Relaxed structures from a DFT study of a vacancy of Ge next to interstitial O in SiGe (F-43m)

They can include metastable forms and reference structures, such as a clean host or a free molecule. Learned potentials proposed many of the starting structures, and made any amorphous part.

A periodic cell (Ge127OSi128), relaxed in r2SCAN:
256
Lattice="-11.0934 11.0934 11.0934 11.0934 -11.0934 11.0934 11.0934 11.0934 -11.0934" pbc="T T T"
Si 9.706 9.703 -9.699
Ge 13.868 8.313 -8.312
Ge 11.088 8.312 -5.556
Ge 8.326 11.095 -5.558
Ge 5.547 8.315 -5.544
Si 6.935 6.925 -4.159
Si 12.474 6.92 -4.176
Si 4.164 9.703 -4.151
Si 9.709 9.707 -4.168
Si 6.949 12.488 -4.175
Ge 11.093 5.521 -2.796
Ge 16.632 5.534 -2.781
Ge 5.539 5.554 -2.761
Ge 2.768 8.328 -2.752
Ge 8.328 8.313 -2.78
Ge 13.853 8.314 -2.791
Ge 5.577 11.092 -2.79
Ge 2.776 13.855 -2.764
Ge 5.533 16.636 -2.77
Ge 2.761 2.806 -2.738
Si 4.131 1.398 -1.357
Si 12.477 4.107 -1.437
Si 6.93 4.163 -1.384
Si 18.023 4.157 -1.39
Si 4.16 6.95 -1.361
Si 9.715 6.919 -1.401
Si 15.229 6.92 -1.409
Si 1.387 9.717 -1.355
Si 6.951 9.71 -1.388
Si 12.475 9.707 -1.401
Si 4.205 12.486 -1.412
Si 4.15 18.023 -1.381
Si 1.379 20.798 -1.37
Si 1.384 4.21 -1.334
Si 1.39 15.19 -1.324
Ge 2.756 0.003 0.022
Ge 19.417 0.001 0.004
Ge -0.003 2.791 0.018
Ge 5.54 2.783 0.008
Ge 11.091 2.755 -0.019
Ge 16.634 2.764 -0.01
Ge 8.332 5.54 -0.006
Ge 13.855 5.511 -0.033
Ge 5.572 8.319 0.011
Ge 11.097 8.312 -0.014
Ge 2.855 11.085 -0.035
Ge 8.348 11.1 -0.015
Ge 5.574 13.873 -0.007
Ge 2.776 16.63 0.011
Ge 0.001 19.403 0.017
Ge 2.773 5.62 0.08
Ge 0.004 8.342 0.066
Ge 0.025 13.763 0.103
Si 4.155 -1.386 1.394
Si 1.38 1.398 1.402
Si 6.933 1.388 1.384
Si 12.473 1.37 1.374
Si 18.026 1.389 1.384
Si 9.712 4.147 1.378
Si 15.224 4.13 1.375
Si -1.388 4.185 1.396
Si 4.163 4.18 1.406
Si 6.96 6.933 1.386
Si 12.474 6.911 1.366
Si 4.198 9.719 1.409
Si 9.72 9.705 1.379
Si 6.978 12.496 1.37
Si -1.384 15.209 1.413
Si 4.205 15.278 1.381
Si 1.388 18.014 1.4
Si 1.411 7.059 1.526
Si -1.464 9.627 1.482
Si 1.565 12.416 1.451
O 1.055 11.298 2.565
Ge 8.326 -2.763 2.772
Ge -0.002 0.003 2.779
Ge 5.545 0.004 2.775
Ge 11.091 -0.007 2.77
Ge 16.638 -0.002 2.769
Ge 2.769 2.791 2.784
Ge 8.323 2.769 2.772
Ge 13.849 2.751 2.77
Ge 11.095 5.533 2.769
Ge 16.589 5.514 2.77
Ge -0.014 5.593 2.792
Ge 5.571 5.559 2.773
Ge 8.343 8.319 2.776
Ge 13.85 8.31 2.763
Ge 5.607 11.116 2.751
Ge -2.776 13.812 2.79
Ge 2.855 13.901 2.782
Ge -0.002 16.62 2.779
Ge 2.815 8.516 2.957
Si -0.259 10.589 3.277
Si -1.454 6.959 4.149
Si 4.198 12.458 4.148
Si 1.387 15.221 4.15
Si 9.709 -4.152 4.16
Si 1.387 -1.388 4.163
Si 6.931 -1.386 4.162
Si 12.481 -1.39 4.161
Si 18.024 -1.389 4.158
Si -1.386 1.396 4.157
Si 4.161 1.397 4.162
Si 9.706 1.379 4.163
Si 15.248 1.379 4.159
Si 12.472 4.143 4.162
Si 1.382 4.193 4.158
Si 6.945 4.162 4.168
Si 18.009 4.162 4.155
Si 9.718 6.922 4.164
Si 15.223 6.92 4.16
Si 4.194 6.97 4.157
Si 6.957 9.707 4.159
Si 12.472 9.708 4.158
Si -1.464 12.384 4.24
Si -4.163 15.231 4.163
Si -1.394 18.015 4.155
Si 4.164 18.017 4.163
Ge -0.1 8.654 5.211
Ge 2.814 10.908 5.347
Ge 2.777 0.004 5.546
Ge 0.001 2.792 5.537
Ge 16.633 2.77 5.546
Ge -2.798 5.553 5.549
Ge 2.765 5.611 5.519
Ge 8.343 11.091 5.547
Ge 0.004 13.8 5.524
Ge 5.572 13.856 5.547
Ge -2.774 16.621 5.543
Ge 2.769 16.618 5.538
Ge 8.328 -5.541 5.554
Ge 13.853 -5.53 5.553
Ge 5.547 -2.776 5.551
Ge 11.088 -2.765 5.554
Ge 8.311 0.004 5.554
Ge 13.868 -0.008 5.553
Ge 5.539 2.792 5.551
Ge 11.094 2.756 5.556
Ge 8.345 5.528 5.561
Ge 13.85 5.533 5.552
Ge 5.603 8.303 5.563
Ge 11.099 8.308 5.558
Ge -2.912 11.101 5.62
Si 1.341 7.146 6.72
Si 1.412 12.34 6.806
Si 9.715 -6.919 6.948
Si 15.229 -6.911 6.946
Si 6.935 -4.162 6.941
Si 12.474 -4.144 6.947
Si 4.161 -1.387 6.936
Si 9.7 -1.382 6.945
Si 1.388 1.4 6.921
Si 6.926 1.394 6.944
Si 12.481 1.373 6.946
Si -1.386 4.187 6.915
Si 4.142 4.199 6.919
Si 15.244 4.154 6.937
Si -4.189 6.931 6.935
Si 6.97 6.919 6.947
Si -1.454 9.717 6.907
Si 4.194 9.711 6.896
Si 9.718 9.702 6.944
Si 6.959 12.48 6.933
Si -1.381 15.217 6.912
Si 4.16 15.228 6.917
Si 9.717 4.135 6.957
Si 12.472 6.908 6.959
Si -4.25 12.506 6.977
Ge 0.007 5.672 8.194
Ge 2.773 13.787 8.246
Ge 8.332 -8.315 8.326
Ge 11.093 -5.525 8.346
Ge 8.32 -2.77 8.339
Ge 0.005 0.006 8.303
Ge 5.545 0.003 8.33
Ge 11.091 -0.006 8.34
Ge -2.76 2.789 8.307
Ge 2.769 2.798 8.302
Ge 8.325 2.755 8.35
Ge 5.552 5.55 8.317
Ge -2.798 8.317 8.313
Ge 2.765 8.348 8.255
Ge 8.345 8.305 8.338
Ge 13.85 8.314 8.334
Ge -0.013 11.075 8.272
Ge 5.571 11.093 8.307
Ge -2.788 13.863 8.315
Ge 11.102 5.503 8.364
Ge -5.597 11.096 8.352
Si 1.378 4.237 9.629
Si 9.712 -9.698 9.719
Si 9.713 -4.139 9.742
Si 6.93 -1.39 9.728
Si -1.374 1.4 9.687
Si 4.147 1.399 9.697
Si -4.149 4.17 9.697
Si 6.929 4.154 9.712
Si 4.141 6.947 9.667
Si 9.717 6.91 9.731
Si -1.386 6.951 9.68
Si -4.177 9.711 9.704
Si 1.382 9.709 9.673
Si 6.945 9.699 9.704
Si -1.388 12.469 9.68
Si 4.163 12.461 9.686
Si 9.709 1.36 9.751
Ge 0.006 2.824 11.043
Ge 8.305 -5.542 11.097
Ge 5.505 -2.78 11.074
Ge 2.76 0.009 11.079
Ge 8.317 -0.018 11.148
Ge 5.535 2.773 11.093
Ge 8.325 5.517 11.112
Ge -2.76 5.559 11.077
Ge 2.769 5.565 11.068
Ge -5.554 8.32 11.096
Ge 0.001 8.33 11.074
Ge 5.539 8.315 11.074
Ge -2.776 11.093 11.081
Ge 2.769 11.083 11.075
Si 1.379 1.417 12.449
Si 6.843 -4.204 12.453
Si 4.133 -1.387 12.47
Si 6.905 1.378 12.489
Si -1.374 4.179 12.466
Si 4.147 4.169 12.467
Si -4.144 6.947 12.472
Si 1.388 6.946 12.466
Si 6.926 6.923 12.472
Si -1.386 9.709 12.47
Si 4.16 9.705 12.469
Ge 8.317 -8.308 13.867
Ge 8.181 -2.848 13.858
Ge 0.006 0.015 13.851
Ge 5.509 -0.003 13.869
Ge -2.746 2.788 13.86
Ge 2.76 2.787 13.857
Ge 5.546 5.536 13.863
Ge -5.516 5.563 13.867
Ge 0.005 5.563 13.86
Ge 2.777 8.32 13.862
Ge 8.311 8.313 13.862
Si -4.142 4.161 15.25
Si 6.87 -1.398 15.265
Si -1.373 1.394 15.254
Si 4.133 1.396 15.253
Si 1.382 4.174 15.253
Si 4.161 6.93 15.253
Ge 2.757 0.01 16.65
Ge 0.003 2.787 16.648
Ge 5.506 2.792 16.646
Ge 5.501 -2.784 16.651
Si 4.129 -1.387 18.039
Si 1.38 1.407 18.049
Ge 0.002 0.004 19.427

A periodic cell (Ge127OSi128), relaxed in HSE06:
256
Lattice="-11.1025 11.1025 11.1025 11.1025 -11.1025 11.1025 11.1025 11.1025 -11.1025" pbc="T T T"
Ge 8.309 8.309 -8.302
Ge 11.079 11.098 -8.323
Si 6.93 9.707 -6.919
Si 9.703 12.496 -6.931
Ge 13.891 5.563 -5.563
Ge 11.108 8.321 -5.558
Ge 5.548 8.312 -5.535
Ge 8.323 11.102 -5.542
Ge 5.556 13.893 -5.534
Si 15.277 4.178 -4.172
Si 6.939 6.918 -4.154
Si 12.496 6.938 -4.167
Si 4.159 9.708 -4.157
Si 9.72 9.71 -4.166
Si 6.942 12.497 -4.153
Si 4.165 15.287 -4.154
Ge 13.902 2.785 -2.776
Ge 19.409 2.786 -2.776
Ge 5.554 5.518 -2.774
Ge 11.115 5.542 -2.771
Ge 2.771 8.316 -2.773
Ge 8.333 8.316 -2.779
Ge 5.548 11.103 -2.776
Si 9.813 1.42 -1.356
Si 15.28 1.401 -1.374
Si 20.789 1.389 -1.387
Si 6.941 4.104 -1.409
Si 12.53 4.183 -1.381
Si 4.165 6.919 -1.397
Si 9.713 6.921 -1.388
Si 1.385 9.71 -1.385
Si 6.942 9.709 -1.398
Si 12.487 9.712 -1.383
Si 4.159 12.497 -1.394
Si 1.391 15.285 -1.388
Ge 5.514 2.58 -0.195
Ge 13.902 0 0.01
Ge 19.409 0 0.01
Ge 11.172 2.802 0.026
Ge 16.652 2.805 0.03
Ge 2.773 5.527 -0.016
Ge 8.319 5.515 -0.014
Ge 13.899 5.575 0.014
Ge -0.004 8.324 0.008
Ge 5.556 8.312 -0.017
Ge 11.099 8.319 0.003
Ge 2.777 11.102 -0.004
Ge 8.323 11.104 -0.01
Ge 0.006 13.885 0.006
Ge 5.548 13.893 -0.016
Ge 2.788 16.689 -0.011
Si 6.941 1.367 1.328
Si 4.168 4.048 1.272
Si 15.277 -1.396 1.402
Si 20.781 -1.396 1.408
Si 1.352 1.39 1.388
Si 12.53 1.395 1.407
Si 18.034 1.397 1.403
Si 9.729 4.16 1.384
Si 15.276 4.211 1.435
Si 1.395 6.925 1.38
Si 6.936 6.912 1.367
Si 12.497 6.947 1.402
Si -1.389 9.715 1.406
Si 4.175 9.708 1.368
Si 9.702 9.709 1.38
Si 1.394 12.494 1.389
Si 6.93 12.498 1.368
Si -1.393 15.255 1.406
Si 4.166 15.29 1.369
Si 1.377 18.045 1.384
Ge 5.554 0.002 2.742
Ge 8.319 2.762 2.739
Ge 5.543 5.476 2.7
Ge 13.891 -2.788 2.787
Ge 11.115 0.005 2.766
Ge 16.655 0 2.792
Ge -2.788 2.791 2.79
Ge 2.773 2.76 2.751
Ge 13.899 2.79 2.799
Ge 0 5.548 2.773
Ge 11.103 5.554 2.779
Ge -2.783 8.341 2.812
Ge 2.796 8.313 2.752
Ge 8.314 8.312 2.761
Ge 0.013 11.098 2.785
Ge 5.553 11.103 2.759
Ge 11.079 11.107 2.772
Ge -2.773 13.858 2.807
Ge 2.788 13.89 2.764
Ge 0.001 16.65 2.78
Si 1.391 -1.387 4.145
Si 6.939 -1.378 4.142
Si 4.165 1.379 4.143
Si 9.713 1.387 4.145
Si 6.936 4.143 4.136
Si 1.395 4.156 4.149
Si 4.174 6.892 4.116
Si 1.427 9.708 4.144
Si 6.931 9.706 4.148
Si 4.175 12.499 4.149
Si 9.678 12.499 4.143
Si 12.496 -1.391 4.162
Si 15.277 1.395 4.183
Si -4.166 4.191 4.184
Si 12.497 4.178 4.171
Si -1.374 6.943 4.167
Si 9.7 6.933 4.157
Si -4.161 9.736 4.223
Si 12.454 9.712 4.163
Si -1.366 12.489 4.186
Si 1.403 15.27 4.159
Si -1.393 18.024 4.175
Si -4.167 15.146 4.283
Ge 8.309 -5.526 5.534
Ge 5.548 -2.759 5.536
Ge 11.108 -2.783 5.546
Ge 2.771 0.003 5.54
Ge 8.333 -0.004 5.54
Ge -0.004 2.784 5.548
Ge 5.556 2.759 5.536
Ge 11.099 2.779 5.543
Ge 2.796 5.528 5.537
Ge 8.314 5.537 5.536
Ge 0.07 8.301 5.525
Ge 5.55 8.297 5.522
Ge 11.071 8.326 5.55
Ge 2.799 11.103 5.542
Ge 8.307 11.102 5.541
Ge 5.556 13.909 5.521
Ge 13.879 0.001 5.555
Ge -2.783 5.588 5.565
Ge 13.876 5.576 5.567
Ge -2.716 11.076 5.591
Ge 0.032 13.876 5.553
Ge -2.773 16.623 5.571
Ge -5.589 8.522 5.747
Ge -5.498 13.665 5.764
Si 9.678 -6.918 6.931
Si 12.494 -4.182 6.939
Si 6.93 -4.144 6.931
Si 4.159 -1.382 6.933
Si 9.72 -1.39 6.934
Si 1.385 1.39 6.935
Si 6.942 1.378 6.933
Si 12.487 1.392 6.937
Si 4.175 4.144 6.932
Si -1.389 4.182 6.94
Si 9.702 4.156 6.934
Si 1.427 6.92 6.932
Si 6.931 6.924 6.93
Si 12.454 6.939 6.937
Si -1.289 9.683 6.907
Si 4.178 9.701 6.926
Si 9.686 9.714 6.938
Si 1.422 12.49 6.939
Si 6.929 12.504 6.925
Si -1.366 15.243 6.94
Si -4.161 6.999 6.96
Si -6.93 15.209 6.957
Si -7.119 9.949 7.173
Si -4.053 12.168 7.261
Ge 5.553 -5.535 8.327
Ge 11.079 -5.547 8.323
Ge 2.777 -2.772 8.328
Ge 8.323 -2.766 8.326
Ge 0.001 0 8.327
Ge 5.548 0 8.327
Ge 11.104 0 8.327
Ge -2.77 2.787 8.331
Ge 2.777 2.772 8.326
Ge 8.323 2.766 8.328
Ge 13.874 2.787 8.324
Ge 5.553 5.535 8.327
Ge 11.079 5.547 8.331
Ge -5.549 5.585 8.325
Ge 0.013 5.561 8.322
Ge 2.799 8.317 8.327
Ge 8.307 8.317 8.327
Ge -2.716 8.367 8.3
O -6.705 11.103 8.327
Ge 0.041 11.103 8.327
Ge 5.553 11.103 8.327
Ge 11.066 11.103 8.327
Ge 13.799 8.321 8.355
Ge -2.716 13.838 8.354
Si -4.053 10.037 9.392
Si -7.119 12.256 9.481
Si 6.931 -6.924 9.724
Si 12.454 -6.939 9.717
Si 9.703 -4.156 9.72
Si 4.175 -4.144 9.722
Si 6.942 -1.377 9.721
Si -1.382 1.393 9.717
Si 4.159 1.382 9.721
Si 9.72 1.39 9.719
Si 6.93 4.144 9.722
Si -4.163 4.185 9.705
Si 1.394 4.165 9.718
Si 4.175 6.925 9.723
Si 9.678 6.919 9.723
Si -6.93 6.997 9.697
Si -1.366 6.962 9.713
Si 1.422 9.715 9.715
Si 6.929 9.701 9.728
Si 12.404 9.686 9.743
Ge -5.498 8.54 10.889
Ge 11.071 -8.325 11.104
Ge 8.314 -5.536 11.117
Ge 5.556 -2.759 11.117
Ge 2.771 -0.003 11.114
Ge 8.333 0.004 11.114
Ge 0.006 2.781 11.11
Ge 5.548 2.759 11.117
Ge 2.788 5.54 11.115
Ge 8.309 5.526 11.12
Ge -2.773 5.583 11.082
Ge 0.032 8.329 11.1
Ge 5.556 8.297 11.133
Ge 11.04 8.304 11.126
Ge -8.405 11.075 11.108
Ge -2.716 11.13 11.063
Si -4.167 7.059 12.37
Si -6.93 9.732 12.433
Si 9.7 -6.933 12.497
Si 6.936 -4.142 12.517
Si 4.165 -1.379 12.511
Si 1.391 1.388 12.509
Si 6.939 1.379 12.512
Si 4.166 4.145 12.514
Si -1.393 4.182 12.479
Si 1.403 6.935 12.495
Si 6.931 6.889 12.541
Si -1.366 9.716 12.467
Ge -5.545 5.63 13.8
Ge -8.315 8.338 13.843
Ge -2.773 8.347 13.847
Ge 2.773 -2.759 13.903
Ge 5.554 -0.002 13.912
Ge -2.794 2.793 13.853
Ge 2.788 2.765 13.914
Ge 0.001 5.556 13.874
Ge 5.543 -5.476 13.954
Ge 5.557 5.473 13.956
Si -4.172 4.214 15.215
Si -6.936 6.958 15.242
Si -1.393 6.95 15.248
Si 4.173 1.37 15.323
Si 1.377 4.16 15.269
Si 4.166 6.915 15.285
Si 4.168 -4.048 15.381
Ge 2.697 0.028 16.648
Ge -0.063 2.799 16.63
Ge 2.788 5.516 16.665
Si 1.301 1.417 18.013
Ge 2.697 2.781 19.402

A periodic cell (Ge127OSi128), relaxed in DD-r2SCAN (7.7% exact exchange):
256
Lattice="-11.0769 11.0769 11.0769 11.0769 -11.0769 11.0769 11.0769 11.0769 -11.0769" pbc="T T T"
Ge 8.288 8.292 -8.283
Ge 11.052 11.073 -8.304
Si 6.913 9.685 -6.904
Si 9.679 12.467 -6.915
Ge 13.857 5.549 -5.549
Ge 5.534 8.294 -5.523
Ge 11.08 8.303 -5.545
Ge 8.302 11.076 -5.529
Ge 5.541 13.86 -5.522
Si 15.24 4.167 -4.161
Si 12.467 6.923 -4.157
Si 9.695 9.688 -4.155
Si 6.921 6.903 -4.145
Si 4.148 9.686 -4.147
Si 6.924 12.467 -4.144
Si 4.153 15.25 -4.145
Ge 13.867 2.778 -2.769
Ge 19.364 2.779 -2.769
Ge 5.539 5.507 -2.767
Ge 11.089 5.532 -2.765
Ge 8.312 8.297 -2.772
Ge 5.534 11.077 -2.769
Si 9.782 1.414 -1.355
Si 15.242 1.398 -1.371
Si 20.741 1.386 -1.383
Si 6.923 4.097 -1.406
Si 12.497 4.172 -1.377
Si 4.153 6.903 -1.393
Si 9.689 6.905 -1.385
Si 6.924 9.686 -1.394
Si 12.457 9.69 -1.38
Si 4.148 12.468 -1.391
Si 1.385 15.248 -1.385
Ge 5.501 2.577 -0.192
Ge 13.867 0 0.009
Ge 19.364 0 0.01
Ge 11.139 2.793 0.024
Ge 16.612 2.798 0.029
Ge 2.765 5.514 -0.016
Ge 8.299 5.503 -0.014
Ge 13.863 5.561 0.014
Ge -0.005 8.304 0.008
Ge 5.541 8.293 -0.016
Ge 11.072 8.3 0.004
Ge 2.769 11.076 -0.004
Ge 8.302 11.078 -0.009
Ge 0.003 13.852 0.005
Ge 5.534 13.86 -0.015
Ge 2.778 16.648 -0.01
Si 6.923 1.363 1.328
Si 4.157 4.04 1.271
Si 15.24 -1.392 1.398
Si 20.733 -1.392 1.404
Si 1.349 1.386 1.385
Si 12.497 1.392 1.403
Si 17.991 1.394 1.399
Si 9.703 4.15 1.381
Si 15.239 4.2 1.431
Si 1.39 6.909 1.377
Si 6.919 6.897 1.365
Si 12.466 6.931 1.399
Si -1.387 9.693 1.403
Si 4.163 9.685 1.367
Si 9.679 9.687 1.377
Si 1.39 12.465 1.385
Si 6.913 12.468 1.366
Si -1.391 15.22 1.401
Si 4.155 15.253 1.367
Si 1.372 18.003 1.382
Ge 5.539 0.001 2.738
Ge 2.765 2.753 2.745
Ge 8.299 2.755 2.734
Ge 5.528 5.464 2.695
Ge 2.787 8.293 2.747
Ge 8.288 13.862 2.745
Ge 13.857 -2.78 2.781
Ge 11.089 0.004 2.763
Ge 16.615 0 2.785
Ge -2.783 2.784 2.783
Ge 13.863 2.783 2.792
Ge -0.002 5.536 2.767
Ge 11.075 5.541 2.772
Ge -2.778 8.321 2.804
Ge 8.293 8.293 2.755
Ge 0.012 11.072 2.776
Ge 5.538 11.077 2.754
Ge 11.052 11.081 2.765
Ge -2.768 13.827 2.798
Ge 2.78 13.857 2.758
Ge -0.001 16.611 2.774
Si 1.385 -1.384 4.137
Si 6.922 -1.376 4.134
Si 4.153 1.376 4.134
Si 9.689 1.384 4.136
Si 1.39 4.146 4.14
Si 6.919 4.134 4.128
Si 4.162 6.876 4.107
Si 9.677 6.917 4.148
Si 1.42 9.685 4.136
Si 6.914 9.683 4.139
Si 4.163 12.469 4.14
Si 9.656 12.469 4.135
Si 1.398 15.235 4.15
Si 12.467 -1.388 4.154
Si 15.239 1.392 4.172
Si -4.158 4.18 4.174
Si 12.466 4.168 4.162
Si -1.374 6.927 4.158
Si -4.154 9.713 4.211
Si 12.425 9.691 4.154
Si -1.362 12.461 4.173
Si -1.391 17.984 4.164
Si -4.157 15.122 4.263
Ge 8.288 -5.514 5.523
Ge 5.534 -2.754 5.525
Ge 11.08 -2.776 5.534
Ge 2.763 0.003 5.528
Ge 8.312 -0.003 5.528
Ge 13.846 0.001 5.543
Ge -0.005 2.777 5.535
Ge 5.541 2.753 5.524
Ge 11.072 2.773 5.531
Ge 2.787 5.516 5.524
Ge 8.293 5.524 5.524
Ge 0.062 8.284 5.515
Ge 5.535 8.279 5.51
Ge 11.045 8.306 5.537
Ge 2.79 11.077 5.529
Ge 8.287 11.076 5.529
Ge 0.03 13.845 5.54
Ge 5.541 13.874 5.511
Ge -2.778 5.573 5.552
Ge 13.842 5.563 5.554
Ge -2.713 11.055 5.573
Ge -2.768 16.587 5.558
Ge -5.576 8.5 5.731
Ge -5.492 13.651 5.733
Si 9.656 -6.904 6.916
Si 12.462 -4.171 6.924
Si 6.913 -4.135 6.916
Si 4.148 -1.378 6.917
Si 9.695 -1.386 6.919
Si 1.38 1.387 6.919
Si 6.924 1.375 6.917
Si 12.457 1.389 6.921
Si 4.163 4.136 6.916
Si 9.679 4.146 6.918
Si -1.387 4.171 6.924
Si 1.42 6.905 6.916
Si 6.914 6.908 6.914
Si 12.425 6.923 6.922
Si -4.154 6.98 6.944
Si -1.295 9.663 6.894
Si 4.165 9.679 6.91
Si 9.664 9.691 6.922
Si 1.415 12.461 6.924
Si 6.912 12.474 6.911
Si -6.917 15.178 6.939
Si -1.362 15.212 6.924
Si -7.101 9.923 7.154
Si -4.051 12.174 7.211
Ge 5.538 -5.523 8.308
Ge 11.052 -5.535 8.304
Ge 2.769 -2.765 8.309
Ge 8.302 -2.76 8.307
Ge 13.84 -2.78 8.311
Ge -0.001 0 8.308
Ge 5.534 0 8.308
Ge 11.076 0 8.308
Ge -2.765 2.78 8.311
Ge 2.769 2.765 8.307
Ge 8.302 2.76 8.309
Ge 13.84 2.78 8.305
Ge 0.012 5.545 8.303
Ge 5.538 5.523 8.308
Ge 11.052 5.534 8.312
Ge -5.538 5.57 8.306
Ge -2.713 8.342 8.286
Ge 2.79 8.298 8.308
Ge 8.287 8.298 8.307
Ge 13.769 8.301 8.335
O -6.702 11.076 8.308
Ge 0.037 11.077 8.308
Ge 5.538 11.077 8.308
Ge 11.041 11.077 8.308
Ge -2.713 13.812 8.33
Si -4.05 9.98 9.405
Si -7.101 12.231 9.462
Si 6.914 -6.908 9.701
Si 12.426 -6.923 9.694
Si 4.163 -4.136 9.7
Si 9.679 -4.146 9.698
Si 6.924 -1.375 9.699
Si 12.457 -1.389 9.695
Si -1.382 1.389 9.694
Si 4.148 1.378 9.699
Si 9.695 1.386 9.697
Si 6.913 4.135 9.699
Si -4.155 4.174 9.683
Si 1.39 4.153 9.696
Si -1.362 6.942 9.692
Si 4.163 6.909 9.7
Si 9.656 6.904 9.7
Si -6.917 6.976 9.676
Si 1.415 9.692 9.692
Si 6.912 9.68 9.705
Si 12.377 9.664 9.721
Ge -5.492 8.502 10.882
Ge -2.713 11.099 11.043
Ge 11.045 -8.306 11.078
Ge 8.294 -5.524 11.092
Ge 5.541 -2.753 11.091
Ge 2.763 -0.003 11.088
Ge 8.312 0.003 11.088
Ge 0.003 2.774 11.083
Ge 5.534 2.754 11.091
Ge 2.78 5.527 11.088
Ge 8.288 5.514 11.093
Ge -2.768 5.567 11.058
Ge 0.03 8.309 11.076
Ge 5.541 8.28 11.105
Ge 11.015 8.285 11.1
Ge -8.385 11.05 11.083
Si -4.157 7.032 12.353
Si -6.917 9.708 12.409
Si -1.362 9.693 12.443
Si 9.677 -6.917 12.468
Si 6.919 -4.134 12.488
Si 4.153 -1.376 12.481
Si 1.385 1.384 12.479
Si 6.922 1.376 12.482
Si 4.155 4.136 12.484
Si -1.391 4.17 12.451
Si 1.398 6.919 12.466
Si 6.914 6.877 12.508
Ge -0.001 5.543 13.842
Ge -5.535 5.61 13.775
Ge -8.299 8.318 13.814
Ge -2.768 8.327 13.818
Ge 5.528 -5.465 13.92
Ge 2.765 -2.754 13.871
Ge 5.539 -0.002 13.878
Ge 2.778 2.759 13.879
Ge 5.542 5.467 13.918
Si -4.163 4.2 15.185
Si 1.372 4.151 15.234
Si -6.922 6.941 15.209
Si -1.391 6.933 15.215
Si 4.155 6.901 15.249
Si 4.156 -4.04 15.345
Si 4.16 1.369 15.284
Ge 2.692 0.027 16.609
Ge -0.062 2.792 16.593
Ge 2.778 5.506 16.626
Si 1.3 1.413 17.972
Ge 2.692 2.775 19.358
